Relaxed crystal structures

Ba2Au5Al5 (Amm2), relaxed in r2SCAN:
{"group": "Amm2", "cell": {"a": 5.551, "b": 11.031, "c": 8.403}, "sites": [["Ba", "2a", 0, 0, 0], ["Ba", "2b", 0.5, 0, 0.3276], ["Au", "2a", 0, 0, 0.5961], ["Au", "4d", 0, 0.1944, 0.3601], ["Au", "4e", 0.5, 0.1896, 0.9288], ["Al", "2b", 0.5, 0, 0.7467], ["Al", "8f", 0.249, 0.2017, 0.6446]]}

Li6BaAu (R-3m), relaxed in r2SCAN:
{"group": "R-3m", "cell": {"a": 4.598, "c": 31.509}, "sites": [["Au", "3a", 0, 0, 0], ["Ba", "3b", 0, 0, 0.5], ["Li", "6c", 0, 0, 0.3629], ["Li", "6c", 0, 0, 0.2813], ["Li", "6c", 0, 0, 0.0822]]}

Li6BaAl (R-3m), relaxed in r2SCAN:
{"group": "R-3m", "cell": {"a": 4.685, "c": 32.304}, "sites": [["Al", "3a", 0, 0, 0], ["Ba", "3b", 0, 0, 0.5], ["Li", "6c", 0, 0, 0.3661], ["Li", "6c", 0, 0, 0.2853], ["Li", "6c", 0, 0, 0.0841]]}

Li6BaAl2 (P-3m1), relaxed in r2SCAN:
{"group": "P-3m1", "cell": {"a": 4.494, "c": 12.13}, "sites": [["Ba", "1b", 0, 0, 0.5], ["Al", "2d", "1/3", "2/3", 0.0398], ["Li", "2c", 0, 0, 0.112], ["Li", "2d", "1/3", "2/3", 0.8144], ["Li", "2d", "1/3", "2/3", 0.2758]]}

Li8BaAl (R-3m), relaxed in r2SCAN:
{"group": "R-3m", "cell": {"a": 4.774, "c": 37.282}, "sites": [["Al", "3a", 0, 0, 0], ["Ba", "3b", 0, 0, 0.5], ["Li", "6c", 0, 0, 0.3118], ["Li", "6c", 0, 0, 0.3816], ["Li", "6c", 0, 0, 0.0749], ["Li", "6c", 0, 0, 0.236]]}

Li6Ba2Al (P-3m1), relaxed in r2SCAN:
{"group": "P-3m1", "cell": {"a": 4.673, "c": 14.567}, "sites": [["Al", "1a", 0, 0, 0], ["Ba", "2d", "1/3", "2/3", 0.3664], ["Li", "2d", "1/3", "2/3", 0.0737], ["Li", "2d", "1/3", "2/3", 0.8946], ["Li", "2c", 0, 0, 0.187]]}

Li4BaAl (P-3m1), relaxed in r2SCAN:
{"group": "P-3m1", "cell": {"a": 4.629, "c": 17.372}, "sites": [["Al", "2c", 0, 0, 0.0763], ["Ba", "2d", "1/3", "2/3", 0.3868], ["Li", "2d", "1/3", "2/3", 0.9904], ["Li", "2d", "1/3", "2/3", 0.1424], ["Li", "2d", "1/3", "2/3", 0.8361], ["Li", "2c", 0, 0, 0.2349]]}

Li4BaAl (R-3m), relaxed in PBEsol:
{"group": "R-3m", "cell": {"a": 4.552, "c": 50.379}, "sites": [["Al", "6c", 0, 0, 0.0262], ["Ba", "6c", 0, 0, 0.2023], ["Li", "6c", 0, 0, 0.3359], ["Li", "6c", 0, 0, 0.284], ["Li", "6c", 0, 0, 0.3886], ["Li", "6c", 0, 0, 0.0806]]}

Li4BaAl (R-3m), relaxed in r2SCAN:
{"group": "R-3m", "cell": {"a": 4.62, "c": 51.737}, "sites": [["Al", "6c", 0, 0, 0.0254], ["Ba", "6c", 0, 0, 0.2034], ["Li", "6c", 0, 0, 0.3362], ["Li", "6c", 0, 0, 0.2853], ["Li", "6c", 0, 0, 0.388], ["Li", "6c", 0, 0, 0.0786]]}

Li4BaAl (Cmcm), relaxed in r2SCAN:
{"group": "Cmcm", "cell": {"a": 4.998, "b": 29.387, "c": 4.609}, "sites": [["Al", "4c", 0, 0.0214, 0.25], ["Ba", "4c", 0, 0.4323, 0.25], ["Li", "4c", 0, 0.1218, 0.25], ["Li", "4c", 0, 0.8119, 0.25], ["Li", "4c", 0, 0.6863, 0.25], ["Li", "4c", 0, 0.2488, 0.25]]}

Li4BaAl (P6/mmm), relaxed in r2SCAN:
{"group": "P6/mmm", "cell": {"a": 4.81, "c": 7.732}, "sites": [["Li", "4h", "1/3", "2/3", 0.3435], ["Ba", "1a", 0, 0, 0], ["Al", "1b", 0, 0, 0.5]]}

Li4BaAl (Cmcm), relaxed in r2SCAN:
{"group": "Cmcm", "cell": {"a": 5.218, "b": 18.15, "c": 6.85}, "sites": [["Ba", "4c", 0, 0.1447, 0.25], ["Al", "4c", 0, 0.7796, 0.25], ["Li", "4c", 0, 0.9341, 0.25], ["Li", "8f", 0, 0.3249, 0.0606], ["Li", "4b", 0, 0.5, 0]]}
